Relaxed surfaces of SGe2Te (P63mc)

Miller indices refer to the conventional cell with roughly a = 3.8 Å, c = 16.1 Å. A slab's termination, or an adsorbate's site, needn't be the most stable one. Unless it was free, the lattice is the bulk crystal's, which may come from another functional.

A (0001) slab (4 Ge, 2 S and 2 Te atoms), relaxed in r2SCAN with the first 4 atoms held:
8
Lattice="3.8388 0 0 -1.9194 3.3245 0 0 0 27.0364" pbc="T T F"
Ge 0 0 10.244
Te 0 2.216 11.787
S 1.919 1.108 15.249
Ge 0 2.216 16.379
S 0 2.216 7.153
Ge 1.919 1.108 8.281
Ge 0 0 18.338
Te 1.919 1.108 19.883

A (10-10) slab (16 Ge, 8 S and 8 Te atoms), relaxed in r2SCAN with the first 14 atoms held:
32
Lattice="3.8388 0 0 0 16.2379 0 0 0 27.5579" pbc="T T F"
S 0 0.014 11.563
Te 0 4.672 11.563
Ge 0 9.263 11.563
Ge 1.919 1.144 12.671
S 1.919 8.133 12.671
Te 1.919 12.791 12.671
Ge 0 3.128 13.779
Ge 0 11.247 13.779
S 1.919 0.014 14.887
Te 1.919 4.672 14.887
Ge 1.919 9.263 14.887
Ge 0 1.144 15.995
S 0 8.133 15.995
Te 0 12.791 15.995
Ge 0 2.422 7.308
Te 1.919 4.198 7.981
Ge 1.919 9.396 8.683
S 1.919 15.857 8.66
Te 0 12.602 8.973
Ge 0 0.796 9.334
S 0 8.088 9.539
Ge 1.919 11.428 10.292
Ge 1.919 3.106 10.467
Ge 1.919 11.225 17.091
Ge 1.919 3.309 17.266
S 0 16.206 18.019
Ge 0 8.915 18.224
Te 0 4.483 18.585
Ge 1.919 1.278 18.874
S 1.919 7.738 18.898
Te 1.919 12.317 19.576
Ge 0 10.541 20.25

A (10-11) slab (16 Ge, 8 S and 8 Te atoms), relaxed in r2SCAN with the first 12 atoms held:
32
Lattice="3.8388 0 0 1.9194 16.5747 0 0 0 26.7448" pbc="T T F"
S 1.919 6.856 11.246
Ge 3.839 1.731 11.328
S 3.839 15.033 11.789
Te 1.919 11.419 12.18
Te 1.919 3.021 12.723
Ge 3.839 9.685 12.956
Ge 1.919 15.918 13.101
Ge 1.919 7.519 13.644
S 3.839 6.19 14.503
Ge 1.919 1.064 14.585
S 1.919 14.366 15.046
Te 3.839 10.752 15.437
Ge 1.919 8.888 7.649
Ge 1.919 1.703 8.118
S 3.839 7.482 8.295
Te 3.839 12.031 8.55
S 1.919 15.261 8.865
Te 3.839 3.313 9.133
Ge 1.919 10.601 9.572
Ge 3.839 16.27 9.772
Ge 3.839 8.231 10.529
Te 3.839 2.231 16.106
Ge 1.919 9.007 16.201
Ge 3.839 15.316 16.249
Ge 3.839 6.544 16.844
S 1.919 5.253 17.285
S 3.839 13.671 17.965
Ge 3.839 0.427 18.123
Te 1.919 9.586 18.858
Ge 3.839 7.713 19.169
Ge 1.919 14.647 19.164
Te 1.919 1.334 19.636
